Relaxed structures: Fm-3m TiN(100) on Fm-3m NaBr(100)

10 cells of TiN(100) on 5 of NaBr(100), with [021] along [01-3]; the film is strained by −1.6% and −1.6% in the plane and +0.8% along its normal. The learned potential PET-MAD placed the film on the substrate, for up to three pairs of terminations. DFT then relaxed up to 6 Å on each side of the interface, with the rest of the substrate held and the rest of the film rigid, and the same atoms of each slab alone.

The interface (35 Br, 60 N, 35 Na and 60 Ti atoms), relaxed in r2SCAN+rVV10:
190
Lattice="4.165 8.3299 0 -8.3299 4.165 0 0 0 44.8" pbc="T T F"
Br -2.081 2.077 6.602
Br -6.246 6.242 6.602
Br -2.081 6.242 6.602
Br 2.084 6.242 6.602
Br -2.081 10.407 6.602
Na -4.162 4.162 6.731
Na 0.003 4.162 6.731
Na -4.162 8.327 6.731
Na 0.003 8.327 6.731
Na -4.162 12.492 6.731
Na -2.074 2.085 9.593
Br -4.165 4.162 9.63
Br 0 4.162 9.63
Na -6.239 6.25 9.593
Na -2.074 6.25 9.593
Na 2.091 6.25 9.593
Br -4.165 8.327 9.63
Br 0 8.327 9.63
Na -2.074 10.415 9.593
Br -4.165 12.492 9.63
Na 0 0 12.563
Br -2.083 2.083 12.563
Na -4.165 4.165 12.563
Na 0 4.165 12.563
Br -6.247 6.247 12.563
Br -2.083 6.247 12.563
Br 2.083 6.247 12.563
Na -4.165 8.33 12.563
Na 0 8.33 12.563
Br -2.083 10.412 12.563
Br 0 0 15.508
Na -2.083 2.083 15.508
Br -4.165 4.165 15.508
Br 0 4.165 15.508
Na -6.247 6.247 15.508
Na -2.083 6.247 15.508
Na 2.083 6.247 15.508
Br -4.165 8.33 15.508
Br 0 8.33 15.508
Na -2.083 10.412 15.508
Na 0 0 18.453
Br -2.083 2.083 18.453
Na -4.165 4.165 18.453
Na 0 4.165 18.453
Br -6.247 6.247 18.453
Br -2.083 6.247 18.453
Br 2.083 6.247 18.453
Na -4.165 8.33 18.453
Na 0 8.33 18.453
Br -2.083 10.412 18.453
Na -2.109 2.096 21.408
Br -0.009 4.14 21.418
Br -4.158 4.182 21.425
Na -6.246 6.242 21.398
Na -2.068 6.229 21.407
Na 2.06 6.234 21.385
Br -4.148 8.33 21.382
Br -0.013 8.336 21.404
Br 4.138 8.34 21.391
Na -2.074 10.443 21.392
Na -4.14 8.313 24.238
Na -0.044 0.033 24.272
Br 2.032 6.23 24.297
Na -0.019 8.35 24.322
Br -2.055 10.47 24.328
Br -2.132 2.107 24.433
Na -0.041 4.114 24.391
Na -4.133 4.19 24.445
Br -6.247 6.234 24.351
Br -2.053 6.207 24.403
N -1.1 0.836 27.44
N -0.678 3.779 27.377
N -3.628 4.192 27.359
N -0.271 6.696 27.447
N 0.128 9.587 27.419
Ti -2.359 2.509 27.541
N -6.537 4.596 27.458
N 2.646 6.27 27.517
N -3.21 7.123 27.457
N -6.106 7.535 27.479
N -2.795 10.013 27.505
Ti 0.566 2.102 27.614
Ti -5.3 2.927 27.606
Ti 0.988 5.032 27.637
Ti -1.946 5.458 27.561
Ti -4.875 5.867 27.613
Ti 1.395 7.924 27.638
Ti -1.54 8.357 27.641
Ti -4.448 8.778 27.679
Ti -4.03 11.673 27.668
Ti -1.114 0.873 29.647
N 0.55 2.109 29.607
N -2.363 2.526 29.578
N -5.272 2.94 29.605
Ti -0.711 3.776 29.62
Ti -3.605 4.181 29.612
N 0.962 5.02 29.619
N -1.949 5.434 29.585
N -4.861 5.85 29.607
N 1.383 7.941 29.619
N -1.527 8.352 29.62
N -4.445 8.766 29.641
Ti 0.146 9.61 29.638
N -4.028 11.69 29.635
Ti -6.52 4.605 29.656
Ti 2.631 6.276 29.686
Ti -0.289 6.685 29.65
Ti -3.198 7.088 29.656
Ti -6.121 7.517 29.666
Ti -2.771 10.017 29.68
Ti 0.552 2.105 31.704
Ti -2.364 2.522 31.69
Ti -5.279 2.941 31.703
Ti 0.969 5.02 31.711
Ti -1.945 5.438 31.693
Ti -4.861 5.855 31.704
Ti 1.384 7.936 31.71
Ti -1.529 8.354 31.711
Ti -4.445 8.77 31.725
Ti -4.03 11.685 31.721
N -1.115 0.857 31.77
N -0.698 3.771 31.758
N -3.611 4.189 31.754
N -6.528 4.605 31.774
N 2.635 6.271 31.788
N -0.281 6.687 31.771
N -3.195 7.104 31.773
N -6.111 7.52 31.778
N 0.136 9.604 31.766
N -2.78 10.02 31.785
N 0.554 2.105 33.848
N -2.362 2.522 33.848
N -5.277 2.938 33.848
N 0.97 5.021 33.848
N -1.945 5.437 33.848
N -4.861 5.854 33.848
N 1.387 7.936 33.848
N -1.529 8.353 33.848
N -4.444 8.769 33.848
N -4.028 11.685 33.848
Ti -1.113 0.858 33.881
Ti -0.697 3.773 33.881
Ti -3.612 4.189 33.881
Ti -6.528 4.606 33.881
Ti 2.635 6.272 33.881
Ti -0.28 6.688 33.881
Ti -3.196 7.105 33.881
Ti -6.111 7.521 33.881
Ti 0.136 9.604 33.881
Ti -2.78 10.02 33.881
N -1.114 0.855 35.99
Ti 0.55 2.105 35.968
Ti -2.365 2.521 35.968
Ti -5.281 2.938 35.968
N -0.697 3.77 35.99
N -3.613 4.187 35.99
N -6.528 4.603 35.99
Ti 0.967 5.02 35.968
Ti -1.949 5.437 35.968
Ti -4.864 5.853 35.968
N 2.635 6.269 35.99
N -0.281 6.686 35.99
N -3.196 7.102 35.99
N -6.112 7.519 35.99
Ti 1.383 7.936 35.968
Ti -1.532 8.352 35.968
Ti -4.448 8.769 35.968
N 0.136 9.601 35.99
N -2.78 10.018 35.99
Ti -4.031 11.684 35.968
Ti -1.114 0.855 37.987
Ti -0.697 3.77 37.987
Ti -3.613 4.187 37.987
Ti -6.528 4.603 37.987
Ti 2.635 6.269 37.987
Ti -0.281 6.686 37.987
Ti -3.196 7.102 37.987
Ti -6.112 7.519 37.987
Ti 0.136 9.601 37.987
Ti -2.78 10.018 37.987
N 0.553 2.106 38.188
N -2.363 2.522 38.188
N -5.278 2.939 38.188
N 0.969 5.021 38.188
N -1.946 5.438 38.188
N -4.862 5.854 38.188
N 1.386 7.937 38.188
N -1.53 8.353 38.188
N -4.445 8.77 38.188
N -4.029 11.685 38.188

The strained slab of Fm-3m TiN(100) alone (60 N and 60 Ti atoms), relaxed in r2SCAN+rVV10:
120
Lattice="4.165 8.3299 0 -8.3299 4.165 0 0 0 24" pbc="T T F"
N -1.109 0.859 6.637
N -0.692 3.774 6.637
N -3.608 4.191 6.637
N -6.523 4.607 6.637
N 2.64 6.273 6.637
N -0.276 6.69 6.637
N -3.191 7.106 6.637
N -6.107 7.523 6.637
N 0.141 9.605 6.637
N -2.775 10.022 6.637
Ti 0.557 2.108 6.826
Ti -2.358 2.525 6.825
Ti -5.274 2.942 6.826
Ti 0.974 5.024 6.826
Ti -1.942 5.44 6.826
Ti -4.857 5.857 6.826
Ti 1.39 7.939 6.826
Ti -1.525 8.356 6.826
Ti -4.441 8.772 6.826
Ti -4.024 11.688 6.826
N 0.558 2.109 8.812
N -2.358 2.525 8.812
N -5.273 2.942 8.812
N 0.974 5.024 8.812
N -1.941 5.441 8.812
N -4.857 5.857 8.812
N 1.39 7.939 8.812
N -1.525 8.356 8.812
N -4.44 8.772 8.812
N -4.024 11.688 8.812
Ti -1.109 0.859 8.86
Ti -0.692 3.774 8.86
Ti -3.607 4.191 8.86
Ti -6.523 4.608 8.86
Ti 2.64 6.273 8.86
Ti -0.275 6.69 8.86
Ti -3.191 7.106 8.86
Ti -6.106 7.523 8.86
Ti 0.141 9.606 8.86
Ti -2.774 10.022 8.86
Ti 0.558 2.108 10.905
Ti -2.358 2.525 10.905
Ti -5.273 2.942 10.905
Ti 0.974 5.024 10.905
Ti -1.941 5.44 10.905
Ti -4.856 5.857 10.905
Ti 1.391 7.94 10.905
Ti -1.524 8.356 10.905
Ti -4.44 8.773 10.905
Ti -4.024 11.688 10.905
N -1.108 0.859 10.976
N -0.692 3.774 10.976
N -3.607 4.191 10.976
N -6.523 4.608 10.976
N 2.64 6.274 10.976
N -0.275 6.69 10.976
N -3.191 7.107 10.976
N -6.106 7.523 10.976
N 0.141 9.606 10.976
N -2.774 10.022 10.976
N 0.558 2.108 13.05
N -2.357 2.525 13.05
N -5.272 2.941 13.05
N 0.975 5.024 13.05
N -1.941 5.44 13.05
N -4.856 5.856 13.05
N 1.391 7.939 13.05
N -1.524 8.355 13.05
N -4.44 8.772 13.05
N -4.023 11.687 13.05
Ti -1.109 0.86 13.083
Ti -0.692 3.776 13.083
Ti -3.608 4.192 13.083
Ti -6.523 4.609 13.083
Ti 2.64 6.275 13.083
Ti -0.276 6.691 13.083
Ti -3.191 7.108 13.083
Ti -6.107 7.524 13.083
Ti 0.141 9.607 13.083
Ti -2.775 10.023 13.083
N -1.109 0.858 15.192
Ti 0.555 2.107 15.169
Ti -2.36 2.524 15.169
Ti -5.276 2.941 15.169
N -0.692 3.773 15.192
N -3.608 4.19 15.192
N -6.523 4.606 15.192
Ti 0.972 5.023 15.169
Ti -1.944 5.439 15.169
Ti -4.859 5.856 15.169
N 2.64 6.272 15.192
N -0.276 6.689 15.192
N -3.191 7.105 15.192
N -6.107 7.522 15.192
Ti 1.388 7.939 15.169
Ti -1.527 8.355 15.169
Ti -4.443 8.771 15.169
N 0.141 9.604 15.192
N -2.775 10.021 15.192
Ti -4.026 11.687 15.169
Ti -1.109 0.858 17.188
Ti -0.693 3.773 17.188
Ti -3.608 4.19 17.188
Ti -6.523 4.606 17.188
Ti 2.639 6.272 17.188
Ti -0.276 6.689 17.188
Ti -3.192 7.105 17.188
Ti -6.107 7.522 17.188
Ti 0.14 9.604 17.188
Ti -2.775 10.021 17.188
N 0.558 2.109 17.39
N -2.358 2.525 17.39
N -5.273 2.942 17.39
N 0.974 5.024 17.39
N -1.941 5.441 17.39
N -4.857 5.857 17.39
N 1.391 7.94 17.39
N -1.525 8.356 17.39
N -4.44 8.773 17.39
N -4.024 11.688 17.39
